Relaxed structures from a DFT study of CH3CCH2 adsorbed on Mo/Si-terminated tetragonal MoSi2(110)

They can include metastable forms and reference structures, such as a clean host or a free molecule. Learned potentials proposed many of the starting structures, and made any amorphous part.

A slab (C3H5Mo28Si56), relaxed in rev-vdW-DF2 with the first 42 atoms held:
92
Lattice="12.0174 0 0 -6.0044 10.4182 0 0 0 25" pbc="T T F"
Si 10.746 0.245 6
Mo 8.155 0.744 6
Si 5.564 1.243 6
Si 3.021 1.733 6
Mo 0.43 2.232 6
Si 9.857 2.732 6
Si 7.314 3.222 6
Mo 4.723 3.721 6
Si 2.132 4.22 6
Si -0.411 4.71 6
Mo -3.002 5.209 6
Si 6.424 5.708 6
Si 3.881 6.198 6
Mo 1.29 6.697 6
Si -1.301 7.197 6
Si -3.844 7.686 6
Mo 5.583 8.186 6
Si 2.992 8.685 6
Si 0.449 9.175 6
Mo -2.142 9.674 6
Si -4.733 10.173 6
Mo 0 0 8.274
Si 9.426 0.499 8.274
Si 6.884 0.989 8.274
Mo 4.293 1.488 8.274
Si 1.702 1.988 8.274
Si -0.841 2.477 8.274
Mo 8.585 2.977 8.274
Si 5.994 3.476 8.274
Si 3.451 3.966 8.274
Mo 0.86 4.465 8.274
Si -1.731 4.964 8.274
Si 7.744 5.454 8.274
Mo 5.153 5.953 8.274
Si 2.562 6.452 8.274
Si 0.019 6.942 8.274
Mo -2.572 7.441 8.274
Si 6.854 7.941 8.274
Si 4.312 8.431 8.274
Mo 1.721 8.93 8.274
Si -0.871 9.429 8.274
Si -3.413 9.919 8.274
Mo 8.148 0.743 10.521
Mo 0.423 2.237 10.507
Mo 4.725 3.723 10.51
Mo -3 5.204 10.51
Mo 1.297 6.689 10.497
Mo 5.59 8.187 10.517
Si 0.463 9.164 10.535
Si 10.727 0.249 10.559
Si 5.57 1.251 10.586
Si 3.023 1.741 10.586
Si 9.852 2.73 10.571
Si 7.308 3.222 10.569
Si 2.14 4.217 10.552
Si -0.415 4.71 10.561
Si 6.431 5.71 10.559
Si 3.888 6.201 10.56
Si -1.3 7.183 10.573
Si -3.838 7.683 10.598
Si 3.004 8.679 10.559
Mo -2.141 9.686 10.607
Si -4.749 10.182 10.552
Mo 11.97 0.021 12.699
Mo 8.571 2.985 12.717
Mo 0.875 4.461 12.697
Mo 5.166 5.949 12.71
Mo 1.734 8.892 12.69
Mo 4.287 1.514 12.801
Si 1.622 2.01 12.798
Si -0.83 2.488 12.829
Si 5.963 3.488 12.813
Si 3.479 4.005 12.792
Si -1.752 4.957 12.817
Si 7.782 5.47 12.807
Si 2.554 6.44 12.801
Si 0.086 6.892 12.792
Mo -2.543 7.406 12.761
Si 4.342 8.428 12.826
Si -0.751 9.366 12.82
Si 9.361 0.494 12.852
Si 6.915 0.974 12.873
Si 6.82 7.951 12.867
Si -3.605 9.949 12.885
C -2.45 10.329 14.301
C -1.663 9.076 14.515
H 4.162 2.037 14.724
H -2.311 8.171 14.776
C 3.623 1.091 15.191
H -0.868 9.078 15.282
H 2.644 1.509 15.478
H 4.242 0.911 16.085

A slab (C3H5Mo28Si56), relaxed in rev-vdW-DF2 with the first 42 atoms held:
92
Lattice="12.0174 0 0 -6.0044 10.4182 0 0 0 25" pbc="T T F"
Si 10.746 0.245 6
Mo 8.155 0.744 6
Si 5.564 1.243 6
Si 3.021 1.733 6
Mo 0.43 2.232 6
Si 9.857 2.732 6
Si 7.314 3.222 6
Mo 4.723 3.721 6
Si 2.132 4.22 6
Si -0.411 4.71 6
Mo -3.002 5.209 6
Si 6.424 5.708 6
Si 3.881 6.198 6
Mo 1.29 6.697 6
Si -1.301 7.197 6
Si -3.844 7.686 6
Mo 5.583 8.186 6
Si 2.992 8.685 6
Si 0.449 9.175 6
Mo -2.142 9.674 6
Si -4.733 10.173 6
Mo 0 0 8.274
Si 9.426 0.499 8.274
Si 6.884 0.989 8.274
Mo 4.293 1.488 8.274
Si 1.702 1.988 8.274
Si -0.841 2.477 8.274
Mo 8.585 2.977 8.274
Si 5.994 3.476 8.274
Si 3.451 3.966 8.274
Mo 0.86 4.465 8.274
Si -1.731 4.964 8.274
Si 7.744 5.454 8.274
Mo 5.153 5.953 8.274
Si 2.562 6.452 8.274
Si 0.019 6.942 8.274
Mo -2.572 7.441 8.274
Si 6.854 7.941 8.274
Si 4.312 8.431 8.274
Mo 1.721 8.93 8.274
Si -0.871 9.429 8.274
Si -3.413 9.919 8.274
Mo 8.163 0.736 10.5
Mo 0.437 2.231 10.52
Si 7.326 3.211 10.54
Mo 9.008 5.209 10.519
Mo 1.283 6.704 10.506
Mo 5.585 8.202 10.495
Mo -2.14 9.669 10.508
Si 10.752 0.247 10.566
Si 5.566 1.227 10.576
Si 3.026 1.728 10.598
Si 9.871 2.727 10.559
Mo 4.719 3.722 10.615
Si 2.119 4.229 10.553
Si -0.43 4.715 10.558
Si 6.421 5.721 10.6
Si 3.887 6.211 10.586
Si -1.305 7.194 10.572
Si -3.848 7.687 10.559
Si 3.002 8.683 10.554
Si 0.445 9.175 10.558
Si -4.726 10.175 10.561
Mo 8.607 2.94 12.693
Mo 0.818 4.489 12.696
Mo -2.59 7.451 12.716
Mo 1.727 8.927 12.694
Mo -5.99 10.406 12.715
Si 9.414 0.476 12.807
Si 6.949 0.953 12.794
Mo 4.322 1.448 12.771
Si -0.802 2.475 12.832
Si 6.12 3.44 12.828
Si -1.79 4.956 12.844
Mo 5.153 5.972 12.783
Si 2.498 6.477 12.795
Si 0.034 6.954 12.83
Si 6.821 7.921 12.782
Si 4.339 8.441 12.8
Si -0.887 9.415 12.807
Si -3.377 9.941 12.795
Si 1.674 2.002 12.868
Si 3.277 4.013 12.877
Si 7.771 5.433 12.866
C 4.358 4.41 14.353
C 5.183 3.157 14.495
H 4.569 2.218 14.764
H 5.98 3.154 15.266
H 3.149 5.874 15.439
C 3.873 5.064 15.628
H 4.712 5.501 16.199
H 3.385 4.321 16.289

A slab (C3H5Mo28Si56), relaxed in rev-vdW-DF2 with the first 42 atoms held:
92
Lattice="12.0174 0 0 -6.0044 10.4182 0 0 0 25" pbc="T T F"
Si 10.746 0.245 6
Mo 8.155 0.744 6
Si 5.564 1.243 6
Si 3.021 1.733 6
Mo 0.43 2.232 6
Si 9.857 2.732 6
Si 7.314 3.222 6
Mo 4.723 3.721 6
Si 2.132 4.22 6
Si -0.411 4.71 6
Mo -3.002 5.209 6
Si 6.424 5.708 6
Si 3.881 6.198 6
Mo 1.29 6.697 6
Si -1.301 7.197 6
Si -3.844 7.686 6
Mo 5.583 8.186 6
Si 2.992 8.685 6
Si 0.449 9.175 6
Mo -2.142 9.674 6
Si -4.733 10.173 6
Mo 0 0 8.274
Si 9.426 0.499 8.274
Si 6.884 0.989 8.274
Mo 4.293 1.488 8.274
Si 1.702 1.988 8.274
Si -0.841 2.477 8.274
Mo 8.585 2.977 8.274
Si 5.994 3.476 8.274
Si 3.451 3.966 8.274
Mo 0.86 4.465 8.274
Si -1.731 4.964 8.274
Si 7.744 5.454 8.274
Mo 5.153 5.953 8.274
Si 2.562 6.452 8.274
Si 0.019 6.942 8.274
Mo -2.572 7.441 8.274
Si 6.854 7.941 8.274
Si 4.312 8.431 8.274
Mo 1.721 8.93 8.274
Si -0.871 9.429 8.274
Si -3.413 9.919 8.274
Mo 8.156 0.741 10.522
Mo 0.423 2.237 10.508
Mo 4.725 3.717 10.523
Mo 9.014 5.204 10.51
Mo 1.293 6.695 10.505
Mo 5.583 8.187 10.523
Si 0.453 9.171 10.547
Mo -2.137 9.682 10.528
Si 10.747 0.243 10.566
Si 5.575 1.247 10.563
Si 3.035 1.72 10.599
Si 9.854 2.729 10.569
Si 7.309 3.223 10.576
Si 2.138 4.218 10.564
Si -0.413 4.712 10.563
Si 6.428 5.712 10.566
Si 3.883 6.199 10.564
Si -1.302 7.19 10.557
Si -3.843 7.698 10.581
Si 2.995 8.682 10.569
Si -4.724 10.177 10.592
Mo -0.003 0.011 12.724
Mo 8.58 2.971 12.722
Mo 0.862 4.466 12.71
Mo 5.154 5.954 12.713
Mo -2.562 7.42 12.708
Mo 1.711 8.921 12.713
Si -0.875 9.412 12.739
Si 9.401 0.485 12.84
Si 6.908 0.976 12.835
Mo 4.274 1.5 12.82
Si 1.65 1.993 12.762
Si -0.833 2.482 12.818
Si 5.947 3.49 12.841
Si 3.478 3.962 12.837
Si -1.748 4.95 12.809
Si 7.771 5.439 12.82
Si 2.544 6.449 12.801
Si 0.039 6.931 12.797
Si 6.833 7.944 12.848
Si 4.332 8.437 12.83
Si -3.47 9.817 13.211
C 3.521 0.151 14.659
C 3.406 1.534 14.971
H 2.414 2.014 14.972
H -1.43 8.72 15.251
C -1.681 9.722 15.635
H 4.055 1.934 15.761
H -0.741 10.22 15.929
H -2.284 9.58 16.548

A slab (C3H5Mo28Si56), relaxed in rev-vdW-DF2 with the first 42 atoms held:
92
Lattice="12.0174 0 0 -6.0044 10.4182 0 0 0 25" pbc="T T F"
Si 10.746 0.245 6
Mo 8.155 0.744 6
Si 5.564 1.243 6
Si 3.021 1.733 6
Mo 0.43 2.232 6
Si 9.857 2.732 6
Si 7.314 3.222 6
Mo 4.723 3.721 6
Si 2.132 4.22 6
Si -0.411 4.71 6
Mo -3.002 5.209 6
Si 6.424 5.708 6
Si 3.881 6.198 6
Mo 1.29 6.697 6
Si -1.301 7.197 6
Si -3.844 7.686 6
Mo 5.583 8.186 6
Si 2.992 8.685 6
Si 0.449 9.175 6
Mo -2.142 9.674 6
Si -4.733 10.173 6
Mo 0 0 8.274
Si 9.426 0.499 8.274
Si 6.884 0.989 8.274
Mo 4.293 1.488 8.274
Si 1.702 1.988 8.274
Si -0.841 2.477 8.274
Mo 8.585 2.977 8.274
Si 5.994 3.476 8.274
Si 3.451 3.966 8.274
Mo 0.86 4.465 8.274
Si -1.731 4.964 8.274
Si 7.744 5.454 8.274
Mo 5.153 5.953 8.274
Si 2.562 6.452 8.274
Si 0.019 6.942 8.274
Mo -2.572 7.441 8.274
Si 6.854 7.941 8.274
Si 4.312 8.431 8.274
Mo 1.721 8.93 8.274
Si -0.871 9.429 8.274
Si -3.413 9.919 8.274
Si 10.757 0.245 10.55
Mo 0.431 2.236 10.521
Mo 4.723 3.722 10.518
Mo -3.003 5.212 10.505
Mo 1.288 6.675 10.492
Mo 5.582 8.186 10.515
Mo -2.14 9.674 10.52
Mo 8.157 0.756 10.598
Si 5.554 1.248 10.554
Si 3.016 1.732 10.573
Si 9.864 2.742 10.571
Si 7.31 3.236 10.571
Si 2.136 4.216 10.565
Si -0.416 4.71 10.558
Si 6.427 5.712 10.56
Si 3.881 6.199 10.559
Si -1.3 7.197 10.555
Si -3.846 7.69 10.568
Si 2.986 8.67 10.59
Si 0.45 9.159 10.59
Si -4.728 10.172 10.571
Mo 0.006 0.003 12.717
Mo 4.285 1.493 12.723
Mo 0.859 4.481 12.707
Mo 5.162 5.961 12.71
Mo -2.573 7.421 12.712
Si 9.528 0.494 12.844
Si 1.669 1.992 12.84
Si -0.792 2.481 12.846
Mo 8.584 2.979 12.757
Si 5.95 3.491 12.836
Si 3.478 3.969 12.825
Si -1.755 4.968 12.79
Si 7.769 5.458 12.784
Si 2.547 6.447 12.783
Si 0.037 6.937 12.779
Si 6.819 7.956 12.833
Si 4.346 8.425 12.834
Mo 1.71 8.874 12.775
Si -0.907 9.423 12.841
Si -3.375 9.909 12.842
Si 6.786 1.016 12.85
C 8.228 1.137 14.224
C 1.959 10.109 14.68
H 8.62 3.268 14.886
C 8.43 2.215 15.269
H 2.804 9.712 15.275
H 1.036 10.043 15.287
H 9.307 1.994 15.9
H 7.532 2.318 15.901

A slab (C3H5Mo28Si56), relaxed in rev-vdW-DF2 with the first 42 atoms held:
92
Lattice="12.0174 0 0 -6.0044 10.4182 0 0 0 25" pbc="T T F"
Si 10.746 0.245 6
Mo 8.155 0.744 6
Si 5.564 1.243 6
Si 3.021 1.733 6
Mo 0.43 2.232 6
Si 9.857 2.732 6
Si 7.314 3.222 6
Mo 4.723 3.721 6
Si 2.132 4.22 6
Si -0.411 4.71 6
Mo -3.002 5.209 6
Si 6.424 5.708 6
Si 3.881 6.198 6
Mo 1.29 6.697 6
Si -1.301 7.197 6
Si -3.844 7.686 6
Mo 5.583 8.186 6
Si 2.992 8.685 6
Si 0.449 9.175 6
Mo -2.142 9.674 6
Si -4.733 10.173 6
Mo 0 0 8.274
Si 9.426 0.499 8.274
Si 6.884 0.989 8.274
Mo 4.293 1.488 8.274
Si 1.702 1.988 8.274
Si -0.841 2.477 8.274
Mo 8.585 2.977 8.274
Si 5.994 3.476 8.274
Si 3.451 3.966 8.274
Mo 0.86 4.465 8.274
Si -1.731 4.964 8.274
Si 7.744 5.454 8.274
Mo 5.153 5.953 8.274
Si 2.562 6.452 8.274
Si 0.019 6.942 8.274
Mo -2.572 7.441 8.274
Si 6.854 7.941 8.274
Si 4.312 8.431 8.274
Mo 1.721 8.93 8.274
Si -0.871 9.429 8.274
Si -3.413 9.919 8.274
Mo 8.152 0.733 10.53
Mo 0.43 2.231 10.516
Mo 4.723 3.721 10.515
Mo -3.001 5.211 10.517
Mo 1.292 6.71 10.53
Mo 5.586 8.185 10.517
Mo -2.145 9.674 10.516
Si 10.746 0.246 10.569
Si 5.565 1.244 10.566
Si 3.02 1.733 10.569
Si 9.858 2.733 10.566
Si 7.314 3.225 10.566
Si 2.133 4.218 10.564
Si -0.411 4.708 10.565
Si 6.425 5.708 10.569
Si 3.88 6.198 10.569
Si -1.3 7.195 10.57
Si -3.844 7.687 10.572
Si 2.99 8.685 10.583
Si 0.449 9.174 10.578
Si -4.732 10.174 10.572
Mo -0.003 0.003 12.721
Mo 4.296 1.486 12.718
Mo 8.587 2.979 12.713
Mo 0.865 4.464 12.711
Mo 5.151 5.953 12.719
Mo -2.569 7.441 12.722
Si 9.405 0.518 12.837
Si 6.91 1.018 12.826
Si 1.68 1.984 12.822
Si -0.821 2.475 12.825
Si 5.972 3.476 12.825
Si 3.471 3.965 12.823
Si -1.748 4.969 12.824
Si 7.765 5.457 12.821
Si 2.537 6.434 12.831
Si 0.04 6.916 12.838
Si 6.828 7.948 12.841
Si 4.35 8.431 12.8
Mo 1.724 8.931 12.842
Si -0.901 9.429 12.792
Si -3.384 9.916 12.844
C 1.774 8.931 15.061
H 3.743 8.1 15.384
H 6.365 0.084 15.583
H -0.348 8.888 15.553
C 2.816 8.503 15.806
C 0.57 9.443 15.821
H 2.783 8.537 16.904
H 0.709 9.36 16.913
